Relaxed structures: Pm-3m K3OI(100) on Pnma BaCO3(101)

2 cells of K3OI(100) on 1 of BaCO3(101), with [010] along [010]; the film is strained by +3.7% and +1.2% in the plane and −0.8% along its normal. The learned potential PET-MAD placed the film on the substrate, for up to three pairs of terminations. DFT then relaxed up to 6 Å on each side of the interface, with the rest of the substrate held and the rest of the film rigid, and the same atoms of each slab alone.

The interface (16 Ba, 16 C, 8 I, 24 K and 56 O atoms), relaxed in r2SCAN+rVV10:
120
Lattice="5.3228 0 0 0 10.9029 0 0 0 53.76" pbc="T T F"
O 2.86 10.708 7.252
O 5.108 10.702 7.263
C 3.984 0.339 7.552
Ba 1.323 2.091 7.617
O 0.213 4.519 8.068
O 2.439 4.506 8.083
O 3.985 1.497 8.164
C 1.327 5.086 8.342
Ba 1.328 8.829 8.358
O 1.331 6.248 8.941
O 3.989 8.286 9.205
Ba 3.989 5.659 9.967
C 3.989 9.294 10.001
O 1.33 2.111 10.237
O 2.875 9.822 10.381
O 5.105 9.817 10.386
Ba 3.992 1.452 10.945
C 1.33 3.216 10.914
O 2.446 3.745 11.27
O 0.215 3.75 11.264
O 2.871 7.011 12.285
O 5.113 7.011 12.285
Ba 1.331 9.323 12.608
C 3.992 7.542 12.657
O 0.21 0.952 13.149
O 2.452 0.952 13.149
O 3.992 8.628 13.361
C 1.331 1.482 13.523
Ba 1.331 5.095 13.468
O 1.331 2.512 14.307
O 3.992 4.622 14.377
Ba 3.992 2.038 15.215
C 3.992 5.652 15.161
O 1.331 9.408 15.323
O 2.871 6.181 15.535
O 5.113 6.181 15.535
C 1.331 10.495 16.026
Ba 3.992 8.714 16.076
O 0.21 0.122 16.399
O 2.452 0.122 16.399
O 2.871 3.404 17.415
O 5.113 3.404 17.415
Ba 1.331 5.716 17.738
C 3.992 3.935 17.787
O 0.21 8.248 18.279
O 2.452 8.248 18.279
O 3.992 5.021 18.491
Ba 1.331 1.488 18.599
C 1.331 8.778 18.653
O 1.331 9.807 19.437
O 3.992 1.014 19.507
C 3.992 2.044 20.291
Ba 3.992 9.334 20.345
O 1.331 5.801 20.453
O 2.871 2.574 20.665
O 5.113 2.574 20.665
Ba 3.992 5.106 21.206
C 1.331 6.887 21.156
O 0.214 7.412 21.526
O 2.447 7.412 21.526
O 2.873 10.682 22.545
O 5.114 10.682 22.544
C 3.993 0.349 22.834
Ba 1.331 2.147 22.846
O 3.993 1.512 23.389
O 0.218 4.671 23.477
O 2.447 4.669 23.479
Ba 1.332 8.735 23.76
C 1.333 5.163 23.893
O 3.993 8.235 24.564
O 1.333 6.13 24.76
C 3.994 9.172 25.45
Ba 3.994 5.706 25.64
O 1.334 1.967 25.671
O 2.875 9.644 25.892
O 5.114 9.644 25.891
Ba 3.995 1.341 26.115
C 1.334 3.101 26.318
O 0.22 3.641 26.644
O 2.447 3.64 26.646
K 1.335 0.142 27.925
K 1.334 5.908 27.985
O 3.996 6.293 28.097
K 3.996 8.915 28.338
O 3.997 0.776 28.423
K 3.997 3.573 28.753
K 3.997 6.362 30.904
I 1.335 8.957 30.914
K 3.996 0.807 30.962
I 1.335 3.644 31.058
K 1.335 0.864 33.531
O 3.997 0.864 33.531
K 3.997 3.59 33.531
K 1.335 6.316 33.531
O 3.997 6.316 33.531
K 3.997 9.041 33.531
K 3.997 0.864 36.14
I 1.335 3.59 36.14
K 3.997 6.316 36.14
I 1.335 9.041 36.14
K 1.335 0.864 38.749
O 3.997 0.864 38.749
K 3.997 3.59 38.749
K 1.335 6.316 38.749
O 3.997 6.316 38.749
K 3.997 9.041 38.749
K 3.997 0.864 41.358
I 1.335 3.59 41.358
K 3.997 6.316 41.358
I 1.335 9.041 41.358
K 1.348 0.872 43.928
K 3.992 3.591 43.923
K 1.348 6.323 43.928
K 3.992 9.042 43.923
O 3.998 0.868 43.99
O 3.998 6.319 43.99
I 1.33 3.593 46.36
I 1.33 9.045 46.36
K 4 0.865 46.489
K 4 6.316 46.489

The strained slab of Pm-3m K3OI(100) alone (8 I, 24 K and 8 O atoms), relaxed in r2SCAN+rVV10:
40
Lattice="5.3228 0 0 0 10.9029 0 0 0 32" pbc="T T F"
K 1.338 0.845 6.871
K 4.002 3.571 6.924
K 1.342 6.297 6.862
K 4.003 9.023 6.918
O 3.997 0.842 7.033
O 4.001 6.295 7.031
I 1.338 3.57 9.522
I 1.338 9.021 9.522
K 3.987 0.839 9.578
K 3.996 6.294 9.576
K 1.34 0.845 12.177
O 4.002 0.845 12.177
K 4.002 3.571 12.177
K 1.34 6.296 12.177
O 4.002 6.296 12.177
K 4.002 9.022 12.177
K 4.002 0.845 14.786
I 1.34 3.571 14.786
K 4.002 6.296 14.786
I 1.34 9.022 14.786
K 1.34 0.845 17.395
O 4.002 0.845 17.395
K 4.002 3.571 17.395
K 1.34 6.296 17.395
O 4.002 6.296 17.395
K 4.002 9.022 17.395
K 4.002 0.845 20.003
I 1.34 3.571 20.003
K 4.002 6.296 20.003
I 1.34 9.022 20.003
O 4.003 0.848 22.635
K 1.352 0.852 22.573
K 3.997 3.571 22.569
K 1.352 6.304 22.573
O 4.003 6.3 22.635
K 3.997 9.023 22.569
I 1.335 3.574 25.005
I 1.335 9.025 25.005
K 4.004 0.846 25.134
K 4.004 6.297 25.134

The interface (16 Ba, 16 C, 8 I, 24 K and 56 O atoms), relaxed in r2SCAN+rVV10:
120
Lattice="5.3228 0 0 0 10.9029 0 0 0 53.76" pbc="T T F"
O 2.86 10.708 6.888
O 5.108 10.702 6.898
C 3.984 0.339 7.187
Ba 1.323 2.091 7.252
O 0.213 4.519 7.704
O 2.439 4.506 7.718
O 3.985 1.497 7.799
C 1.327 5.086 7.978
Ba 1.328 8.829 7.993
O 1.331 6.248 8.576
O 3.989 8.286 8.841
Ba 3.989 5.659 9.602
C 3.989 9.294 9.637
O 1.33 2.111 9.872
O 2.875 9.822 10.016
O 5.105 9.817 10.021
C 1.33 3.216 10.549
Ba 3.992 1.452 10.581
O 2.446 3.745 10.906
O 0.215 3.75 10.9
O 2.871 7.011 11.92
O 5.113 7.011 11.92
Ba 1.331 9.323 12.243
C 3.992 7.542 12.292
O 0.21 0.952 12.784
O 2.452 0.952 12.784
O 3.992 8.628 12.996
Ba 1.331 5.095 13.104
C 1.331 1.482 13.158
O 1.331 2.512 13.942
O 3.992 4.622 14.012
C 3.992 5.652 14.796
Ba 3.992 2.038 14.85
O 1.331 9.408 14.958
O 2.871 6.181 15.17
O 5.113 6.181 15.17
Ba 3.992 8.714 15.711
C 1.331 10.495 15.662
O 0.21 0.122 16.034
O 2.452 0.122 16.034
O 2.871 3.404 17.05
O 5.113 3.404 17.05
C 3.992 3.935 17.422
Ba 1.331 5.716 17.373
O 0.21 8.248 17.914
O 2.452 8.248 17.914
O 3.992 5.021 18.126
Ba 1.331 1.488 18.234
C 1.331 8.778 18.288
O 3.992 1.014 19.142
O 1.331 9.807 19.072
C 3.992 2.044 19.926
Ba 3.992 9.334 19.98
O 1.331 5.801 20.088
O 2.871 2.574 20.3
O 5.113 2.574 20.3
Ba 3.992 5.106 20.841
C 1.331 6.887 20.792
O 0.214 7.409 21.169
O 2.447 7.409 21.169
O 2.873 10.639 22.205
O 5.111 10.639 22.206
C 3.992 0.292 22.517
Ba 1.33 2.079 22.454
O 3.992 1.442 23.108
O 0.213 4.606 23.063
O 2.448 4.606 23.063
C 1.331 5.12 23.453
Ba 1.331 8.737 23.536
O 1.331 6.117 24.269
O 3.992 8.166 24.48
Ba 3.992 5.583 25.15
O 1.331 1.96 25.161
C 3.992 9.218 25.25
O 2.873 9.751 25.595
O 5.111 9.75 25.597
Ba 3.992 1.353 25.744
C 1.33 3.089 25.815
O 0.211 3.618 26.149
O 2.45 3.619 26.149
K 1.325 9.518 28.391
I 3.986 6.789 28.566
K 1.327 4.117 28.673
I 3.985 1.338 29.098
K 1.324 6.818 31.137
K 3.986 9.435 31.135
O 1.324 9.486 31.05
O 1.325 4.105 31.185
K 3.986 4.124 31.238
K 1.324 1.307 31.279
I 3.986 1.34 33.761
K 1.324 4.066 33.761
I 3.986 6.792 33.761
K 1.324 9.517 33.761
K 1.324 1.34 36.37
O 1.324 4.066 36.37
K 3.986 4.066 36.37
K 1.324 6.792 36.37
O 1.324 9.517 36.37
K 3.986 9.517 36.37
I 3.986 1.34 38.979
K 1.324 4.066 38.979
I 3.986 6.792 38.979
K 1.324 9.517 38.979
K 1.324 1.34 41.588
O 1.324 4.066 41.588
K 3.986 4.066 41.588
K 1.324 6.792 41.588
O 1.324 9.517 41.588
K 3.986 9.517 41.588
I 3.983 1.337 44.248
K 1.316 4.062 44.183
I 3.983 6.788 44.248
K 1.316 9.514 44.183
O 1.321 4.066 46.743
O 1.321 9.517 46.743
K 1.327 1.341 46.852
K 3.989 4.065 46.868
K 1.327 6.793 46.852
K 3.989 9.517 46.868

The strained slab of Pm-3m K3OI(100) alone (8 I, 24 K and 8 O atoms), relaxed in r2SCAN+rVV10:
40
Lattice="5.3228 0 0 0 10.9029 0 0 0 32" pbc="T T F"
K 1.317 4.068 6.89
K 1.317 9.52 6.89
I 3.975 1.345 7.004
I 3.975 6.796 7.004
K 1.317 1.345 9.441
O 1.318 4.07 9.385
K 3.984 4.069 9.441
K 1.317 6.796 9.441
O 1.318 9.521 9.385
K 3.984 9.521 9.441
I 3.978 1.342 12.003
K 1.317 4.068 12.003
I 3.978 6.793 12.003
K 1.317 9.519 12.003
K 1.317 1.342 14.612
O 1.317 4.068 14.612
K 3.978 4.068 14.612
K 1.317 6.793 14.612
O 1.317 9.519 14.612
K 3.978 9.519 14.612
I 3.978 1.342 17.221
K 1.317 4.068 17.221
I 3.978 6.793 17.221
K 1.317 9.519 17.221
K 1.317 1.342 19.83
O 1.317 4.068 19.83
K 3.978 4.068 19.83
K 1.317 6.793 19.83
O 1.317 9.519 19.83
K 3.978 9.519 19.83
K 1.309 4.064 22.425
K 1.309 9.515 22.425
I 3.976 1.339 22.49
I 3.976 6.79 22.49
O 1.314 4.067 24.985
O 1.314 9.519 24.985
K 1.32 1.343 25.094
K 3.982 4.067 25.11
K 1.32 6.794 25.094
K 3.982 9.518 25.11
